Relaxed structures: Pnma GdGaO3(110) on Cmc21 Zn2PN3(100)

1 cell of GdGaO3(110) on 2 of Zn2PN3(100), with [001] along [010]; the film is strained by +4.9% and +2.9% in the plane and −2.1% along its normal. The learned potential PET-MAD placed the film on the substrate, for up to three pairs of terminations. DFT then relaxed up to 6 Å on each side of the interface, with the rest of the substrate held and the rest of the film rigid, and the same atoms of each slab alone.

The interface (18 Ga, 18 Gd, 48 N, 54 O, 16 P and 32 Zn atoms), relaxed in r2SCAN+rVV10:
186
Lattice="0 5.4378 0 -9.8398 0 0 0 0 51.2" pbc="T T F"
N -7.852 1.644 6.568
N -2.932 1.644 6.568
N -5.393 3.795 6.569
N -0.473 3.795 6.569
Zn -9.748 1.952 6.655
Zn -4.828 1.952 6.655
Zn -7.286 3.486 6.657
Zn -2.366 3.486 6.657
N -5.73 0.652 7.938
N -0.81 0.652 7.938
P -7.446 0.882 7.919
P -2.526 0.882 7.919
P -4.986 4.558 7.919
P -0.066 4.558 7.919
N -8.19 4.788 7.939
N -3.27 4.788 7.939
N -7.843 1.648 9.297
N -2.923 1.648 9.297
N -5.383 3.79 9.296
N -0.463 3.79 9.296
Zn -9.835 1.855 9.52
Zn -4.915 1.855 9.52
Zn -7.375 3.583 9.52
Zn -2.455 3.583 9.52
Zn -7.383 0.866 11.069
Zn -2.463 0.866 11.069
Zn -4.925 4.571 11.07
Zn -0.005 4.571 11.07
N -5.39 1.066 11.274
N -0.47 1.066 11.274
N -7.85 4.371 11.274
N -2.93 4.371 11.274
P -4.982 1.851 12.617
P -0.062 1.851 12.617
N -8.201 2.075 12.617
N -3.281 2.075 12.617
N -5.741 3.363 12.617
N -0.821 3.363 12.617
P -7.442 3.587 12.617
P -2.522 3.587 12.617
N -5.39 1.066 13.961
N -0.47 1.066 13.961
N -7.85 4.371 13.961
N -2.93 4.371 13.961
Zn -7.38 0.866 14.151
Zn -2.46 0.866 14.151
Zn -4.92 4.572 14.151
Zn -0.001 4.572 14.151
Zn -4.92 1.853 15.738
Zn -0.001 1.853 15.738
Zn -7.38 3.584 15.738
Zn -2.46 3.584 15.738
N -7.85 1.653 15.928
N -2.93 1.653 15.928
N -5.39 3.785 15.928
N -0.47 3.785 15.928
N -5.741 0.644 17.272
N -0.821 0.644 17.272
P -7.442 0.868 17.272
P -2.522 0.868 17.272
P -4.982 4.57 17.272
P -0.062 4.57 17.272
N -8.201 4.794 17.272
N -3.281 4.794 17.272
N -7.858 1.651 18.615
N -2.934 1.658 18.619
N -5.385 3.781 18.619
N -0.48 3.787 18.618
Zn -4.922 1.849 18.829
Zn -0.009 1.858 18.822
Zn -7.374 3.573 18.767
Zn -2.469 3.593 18.834
Zn -7.366 0.845 20.36
Zn -2.478 0.875 20.39
Zn -4.92 4.57 20.395
Zn -0.01 4.595 20.378
N -7.852 4.35 20.519
N -5.381 1.065 20.616
N -0.495 1.087 20.601
N -2.941 4.379 20.619
N -8.2 2.039 21.887
N -5.744 3.368 21.92
N -0.816 3.415 21.924
P -7.447 3.556 21.858
P -4.987 1.848 21.989
P -0.086 1.883 21.957
N -3.276 2.083 21.976
P -2.527 3.615 21.993
N -7.905 4.308 23.187
Zn -7.351 0.744 23.265
Zn -2.383 0.802 23.307
N -0.475 1.185 23.347
N -5.391 1.097 23.352
N -2.908 4.364 23.372
Zn -4.868 4.606 23.403
Zn -0.026 4.709 23.358
O -7.712 0.991 25.2
Gd -7.713 3.218 25.221
O -5.634 4.178 25.185
O -0.011 4.33 25.298
Ga -6.135 0.374 26.034
Ga -1.02 3.148 26.23
O -2.307 1.867 26.417
Gd -4.223 3.234 26.76
O -9.213 2.55 27.033
Gd -9.408 0.318 27.116
O -6.213 2.077 27.107
O -4.457 0.042 27.166
O -7.373 4.739 27.159
O -1.776 4.431 27.443
Ga -2.752 0.62 28.062
Ga -7.682 3.178 28.213
O -3.773 2.198 28.79
Gd -5.804 0.608 29.01
O -1.015 1.131 28.977
O -9.074 4.348 29.198
O -7.94 1.617 29.299
O -6.144 3.796 29.375
Gd -1.354 3.379 29.495
O -3.424 4.913 29.647
Ga -9.362 0.561 30.269
Ga -4.435 3.279 30.32
O -5.499 1.653 30.979
Gd -7.553 3.196 31.14
O -2.713 2.713 31.261
O -9.655 2.213 31.43
O -0.901 4.898 31.383
O -7.901 5.41 31.555
Gd -3.01 0.47 31.674
O -5.079 4.393 31.841
Ga -6.133 0.565 32.499
Ga -1.214 3.288 32.501
O -7.189 2.179 33.16
Gd -9.253 0.668 33.326
O -4.364 1.158 33.447
O -1.524 1.674 33.615
O -2.612 4.358 33.57
O -9.553 3.858 33.741
Gd -4.715 3.374 33.861
O -6.765 4.92 34.023
Ga -2.921 0.566 34.686
Ga -7.842 3.288 34.687
O -8.917 1.653 35.351
Gd -1.131 3.196 35.513
O -6.131 2.713 35.633
O -3.232 2.213 35.802
O -4.319 4.898 35.755
O -1.479 5.41 35.927
Gd -6.428 0.47 36.047
O -8.497 4.393 36.213
Ga -9.551 0.565 36.871
Ga -4.632 3.288 36.873
O -0.767 2.179 37.532
Gd -2.831 0.668 37.698
O -7.782 1.158 37.819
O -6.03 4.358 37.942
O -4.942 1.674 37.987
O -3.131 3.858 38.113
Gd -8.132 3.374 38.233
O -0.343 4.92 38.395
Ga -6.338 0.566 39.058
Ga -1.42 3.288 39.059
O -2.471 1.651 39.717
Gd -4.492 3.182 39.834
O -9.532 2.699 39.942
O -7.771 4.938 40.002
O -6.613 2.256 40.192
Gd -0.021 0.484 40.406
O -4.86 5.396 40.365
O -2.056 4.388 40.567
Ga -8.076 3.401 41.154
Ga -3.141 0.494 41.296
O -4.165 2.138 41.869
Gd -6.271 0.933 42.153
O -1.4 1.091 42.228
O -8.35 1.776 42.248
O -9.438 4.404 42.167
O -6.635 4.218 42.429
Gd -1.617 3.366 42.558
O -3.596 4.648 42.883
Ga -4.973 3.44 43.077
Ga -9.685 0.971 43.464
O -6.021 2.275 43.999
Gd -8.169 3.528 44.081
O -0.326 2.625 44.195
O -8.663 0.053 44.613

The strained slab of Pnma GdGaO3(110) alone (18 Ga, 18 Gd and 54 O atoms), relaxed in r2SCAN+rVV10:
90
Lattice="0 5.4378 0 -9.8398 0 0 0 0 33.6" pbc="T T F"
O -7.174 1.111 6.896
Gd -7.576 3.162 7.319
O -5.556 4.057 7.273
O -9.715 4.361 7.426
Ga -6.047 0.274 8.025
Ga -0.913 3.214 8.372
O -2.254 1.98 8.599
Gd -4.245 3.278 8.93
O -9.095 2.474 9.061
O -4.455 0.129 9.228
O -7.347 4.83 9.233
Gd -9.43 0.285 9.299
O -6.274 2.181 9.267
O -1.728 4.501 9.572
Ga -2.737 0.683 10.181
Ga -7.634 3.206 10.298
O -3.796 2.207 10.934
Gd -5.835 0.674 11.081
O -1.012 1.186 11.116
O -9.08 4.372 11.286
O -7.956 1.669 11.441
O -6.152 3.863 11.495
Gd -1.379 3.425 11.628
O -3.425 4.936 11.739
Ga -9.367 0.612 12.39
Ga -4.464 3.318 12.444
O -5.523 1.693 13.093
Gd -7.577 3.236 13.255
O -2.738 2.753 13.375
O -9.679 2.253 13.544
O -0.925 4.939 13.498
O -7.926 0.012 13.669
Gd -3.034 0.51 13.789
O -5.104 4.433 13.955
Ga -6.158 0.606 14.614
Ga -1.239 3.328 14.616
O -7.214 2.219 15.274
Gd -9.278 0.708 15.44
O -4.389 1.199 15.561
O -1.549 1.714 15.73
O -2.637 4.399 15.685
O -9.578 3.899 15.855
Gd -4.739 3.414 15.976
O -6.789 4.96 16.137
Ga -2.945 0.607 16.8
Ga -7.867 3.328 16.801
O -8.941 1.693 17.466
Gd -1.155 3.236 17.627
O -6.155 2.753 17.747
O -3.257 2.253 17.916
O -4.343 4.939 17.87
O -1.504 0.012 18.042
Gd -6.452 0.51 18.161
O -8.521 4.433 18.328
Ga -9.575 0.606 18.986
Ga -4.657 3.328 18.988
O -0.792 2.219 19.647
Gd -2.856 0.708 19.812
O -7.807 1.199 19.933
O -4.966 1.714 20.102
O -6.054 4.399 20.057
O -3.155 3.899 20.228
Gd -8.157 3.414 20.348
O -0.367 4.96 20.509
Ga -6.363 0.607 21.172
Ga -1.444 3.328 21.174
O -2.496 1.691 21.831
Gd -4.517 3.222 21.948
O -9.556 2.74 22.057
O -7.795 4.979 22.116
O -6.638 2.297 22.306
Gd -0.046 0.525 22.52
O -4.885 5.437 22.48
O -2.08 4.428 22.682
Ga -8.101 3.442 23.269
Ga -3.165 0.535 23.411
O -4.19 2.178 23.983
Gd -6.295 0.973 24.267
O -1.424 1.132 24.343
O -9.462 4.444 24.282
O -8.374 1.817 24.362
O -6.66 4.259 24.544
Gd -1.642 3.407 24.672
O -3.62 4.688 24.998
Ga -4.997 3.48 25.191
Ga -9.709 1.011 25.578
O -6.045 2.316 26.114
Gd -8.193 3.568 26.196
O -0.35 2.665 26.309
O -8.687 0.093 26.727

The interface (18 Ga, 18 Gd, 48 N, 54 O, 16 P and 32 Zn atoms), relaxed in r2SCAN+rVV10:
186
Lattice="0 5.4378 0 -9.8398 0 0 0 0 51.2" pbc="T T F"
N -7.852 1.644 6.727
N -2.932 1.644 6.727
N -5.393 3.795 6.728
N -0.473 3.795 6.728
Zn -9.748 1.952 6.814
Zn -4.828 1.952 6.814
Zn -7.286 3.486 6.816
Zn -2.366 3.486 6.816
N -5.73 0.652 8.097
N -0.81 0.652 8.097
P -7.446 0.882 8.078
P -2.526 0.882 8.078
P -4.986 4.558 8.079
P -0.066 4.558 8.079
N -8.19 4.788 8.098
N -3.27 4.788 8.098
N -7.843 1.648 9.456
N -2.923 1.648 9.456
N -5.383 3.79 9.456
N -0.463 3.79 9.456
Zn -9.835 1.855 9.679
Zn -4.915 1.855 9.679
Zn -7.375 3.583 9.679
Zn -2.455 3.583 9.679
Zn -7.383 0.866 11.229
Zn -2.463 0.866 11.229
Zn -4.925 4.571 11.229
Zn -0.005 4.571 11.229
N -5.39 1.066 11.433
N -0.47 1.066 11.433
N -7.85 4.371 11.433
N -2.93 4.371 11.433
P -4.982 1.851 12.777
P -0.062 1.851 12.777
N -8.201 2.075 12.777
N -3.281 2.075 12.777
N -5.741 3.363 12.777
N -0.821 3.363 12.777
P -7.442 3.587 12.777
P -2.522 3.587 12.777
N -5.39 1.066 14.121
N -0.47 1.066 14.121
N -7.85 4.371 14.121
N -2.93 4.371 14.121
Zn -7.38 0.866 14.311
Zn -2.46 0.866 14.311
Zn -4.92 4.572 14.311
Zn -0.001 4.572 14.311
Zn -4.92 1.853 15.897
Zn -0.001 1.853 15.897
Zn -7.38 3.584 15.897
Zn -2.46 3.584 15.897
N -7.85 1.653 16.087
N -2.93 1.653 16.087
N -5.39 3.785 16.087
N -0.47 3.785 16.087
N -5.741 0.644 17.431
N -0.821 0.644 17.431
P -7.442 0.868 17.431
P -2.522 0.868 17.431
P -4.982 4.57 17.431
P -0.062 4.57 17.431
N -8.201 4.794 17.431
N -3.281 4.794 17.431
N -7.866 1.653 18.774
N -2.927 1.662 18.773
N -5.388 3.788 18.775
N -0.476 3.775 18.777
Zn -7.378 3.576 18.943
Zn -0.01 1.839 19.009
Zn -4.921 1.865 18.954
Zn -2.463 3.593 18.972
Zn -7.375 0.86 20.535
Zn -2.473 0.878 20.529
Zn -4.907 4.613 20.523
Zn -0.016 4.548 20.562
N -5.391 1.105 20.72
N -7.874 4.371 20.681
N -2.91 4.383 20.75
N -0.49 1.031 20.823
N -5.748 3.432 22.017
P -7.459 3.614 22.042
P -4.998 1.911 22.079
N -8.211 2.075 22.075
N -3.271 2.098 22.064
N -0.818 3.339 22.129
P -2.525 3.609 22.127
P -0.053 1.834 22.151
Zn -2.465 0.797 23.385
N -5.357 1.209 23.445
N -7.883 4.397 23.364
Zn -4.874 4.729 23.433
Zn -7.272 0.83 23.489
N -2.923 4.365 23.482
N -0.491 1.031 23.555
Zn -0.051 4.455 23.675
O -7.886 1.374 25.236
O -5.425 4.592 25.267
Ga -9.773 1.534 25.41
O -0.001 3.422 25.375
Gd -7.435 3.555 25.53
Ga -4.092 3.922 26.332
O -0.932 0.741 26.769
Gd -6.111 0.908 26.989
O -2.698 3.011 27.132
O -7.906 4.962 27.089
O -3.871 0.113 27.293
O -5.543 3.09 27.31
Gd -0.518 4.006 27.502
O -8.228 2.404 27.712
Ga -2.452 1.268 28.063
Ga -7.345 3.893 28.54
O -6.167 0.018 29.039
Gd -4.13 4.016 29.196
O -1.014 2.364 29.284
O -1.999 5.088 29.304
O -9.044 4.527 29.378
O -3.831 1.789 29.52
Gd -8.779 1.339 29.625
O -6.581 2.819 29.897
Ga -5.584 1.224 30.499
Ga -0.694 3.959 30.484
O -4.533 5.061 31.144
Gd -2.48 1.167 31.306
O -7.319 0.684 31.426
O -9.132 2.869 31.548
O -0.378 0.184 31.595
O -2.131 3.381 31.72
Gd -7.022 3.878 31.84
O -4.953 2.364 32.006
Ga -8.818 1.258 32.666
Ga -3.899 3.974 32.665
O -2.843 0.149 33.325
Gd -0.779 4.076 33.491
O -5.668 4.567 33.612
O -7.42 2.329 33.735
O -8.508 5.082 33.78
O -0.479 1.829 33.906
Gd -5.318 1.344 34.026
O -3.268 2.89 34.188
Ga -2.19 1.258 34.852
Ga -7.112 3.975 34.851
O -1.116 5.061 35.517
Gd -8.902 1.167 35.678
O -3.902 0.684 35.798
O -5.714 2.869 35.921
O -6.8 0.184 35.967
O -8.553 3.381 36.093
Gd -3.605 3.878 36.212
O -1.536 2.364 36.378
Ga -5.4 1.258 37.039
Ga -0.481 3.974 37.037
O -9.265 0.149 37.698
Gd -7.201 4.076 37.863
O -2.25 4.567 37.984
O -4.003 2.329 38.108
O -5.091 5.082 38.153
O -6.901 1.829 38.279
Gd -1.9 1.344 38.399
O -9.69 2.89 38.56
Ga -8.612 1.258 39.225
Ga -3.694 3.975 39.223
O -7.604 5.089 39.788
Gd -5.407 1.2 39.981
O -0.564 0.659 40.15
O -2.354 2.834 40.308
O -3.371 0.128 40.403
O -5.186 3.411 40.402
Gd -0.278 3.884 40.499
O -8.078 2.462 40.692
Ga -6.936 4.045 41.236
Ga -1.982 1.187 41.574
O -6.014 0.247 41.864
Gd -3.817 3.93 42.239
O -0.574 2.334 42.374
O -8.66 4.774 42.353
O -1.66 4.873 42.552
Gd -8.239 1.539 42.74
O -3.629 1.774 42.7
O -6.42 2.991 42.743
Ga -5.154 0.953 43.425
Ga -0.252 3.934 43.369
O -4.652 4.704 44.106
O -6.779 0.939 44.421
O -8.888 3.252 44.546
Gd -6.847 4.17 44.455

The strained slab of Pnma GdGaO3(110) alone (18 Ga, 18 Gd and 54 O atoms), relaxed in r2SCAN+rVV10:
90
Lattice="0 5.4378 0 -9.8398 0 0 0 0 33.6" pbc="T T F"
O -5.299 4.756 7.067
O -7.426 1.557 7.192
Gd -7.353 3.795 7.177
O -9.577 3.208 7.493
Ga -9.049 1.539 8.191
Ga -4.118 4.048 8.241
Gd -5.974 1.009 8.911
O -7.868 5.009 8.895
O -0.748 0.765 8.96
O -2.754 3.07 9.075
O -5.609 3.256 9.231
O -3.791 0.183 9.259
Gd -0.566 4.006 9.373
O -8.202 2.312 9.729
Ga -2.399 1.323 10.065
Ga -7.312 3.935 10.405
O -6.184 0.057 10.96
Gd -4.136 4.063 11.136
O -1.054 2.396 11.245
O -9.042 4.521 11.257
O -2.033 5.127 11.329
O -3.864 1.832 11.465
Gd -8.814 1.327 11.645
O -6.612 2.857 11.825
Ga -5.601 1.264 12.428
Ga -0.725 3.993 12.404
O -4.554 5.087 13.092
Gd -2.5 1.192 13.254
O -7.339 0.709 13.374
O -0.398 0.209 13.543
O -9.152 2.894 13.497
O -2.151 3.406 13.668
Gd -7.043 3.904 13.788
O -4.973 2.389 13.954
Ga -8.838 1.284 14.615
Ga -3.919 3.999 14.613
O -2.864 0.175 15.274
Gd -0.799 4.102 15.439
O -5.688 4.592 15.56
O -7.44 2.354 15.684
O -8.528 5.108 15.729
O -0.5 1.854 15.855
Gd -5.338 1.37 15.975
O -3.288 2.916 16.136
Ga -2.211 1.284 16.8
Ga -7.132 4 16.799
O -1.136 5.087 17.465
Gd -8.922 1.192 17.626
O -3.922 0.709 17.747
O -6.82 0.209 17.916
O -5.734 2.894 17.869
O -8.573 3.406 18.041
Gd -3.625 3.904 18.16
O -1.556 2.389 18.327
Ga -5.421 1.284 18.987
Ga -0.502 3.999 18.985
O -9.286 0.175 19.646
Gd -7.222 4.102 19.811
O -2.27 4.592 19.933
O -4.023 2.354 20.056
O -5.111 5.108 20.101
O -6.922 1.854 20.227
Gd -1.92 1.37 20.347
O -9.71 2.916 20.509
Ga -8.633 1.284 21.173
Ga -3.714 4 21.172
O -7.624 5.115 21.737
Gd -5.427 1.225 21.93
O -0.584 0.684 22.098
O -2.375 2.86 22.256
O -3.391 0.153 22.352
O -5.207 3.436 22.35
Gd -0.298 3.909 22.447
O -8.098 2.487 22.64
Ga -6.957 4.071 23.184
Ga -2.002 1.213 23.522
O -6.034 0.272 23.812
Gd -3.837 3.956 24.188
O -0.594 2.359 24.323
O -8.68 4.8 24.301
O -1.68 4.899 24.5
O -3.649 1.799 24.648
Gd -8.259 1.564 24.688
O -6.44 3.017 24.692
Ga -0.272 3.96 25.317
Ga -5.174 0.979 25.373
O -4.672 4.729 26.055
O -6.799 0.964 26.37
Gd -6.868 4.195 26.404
O -8.908 3.278 26.494
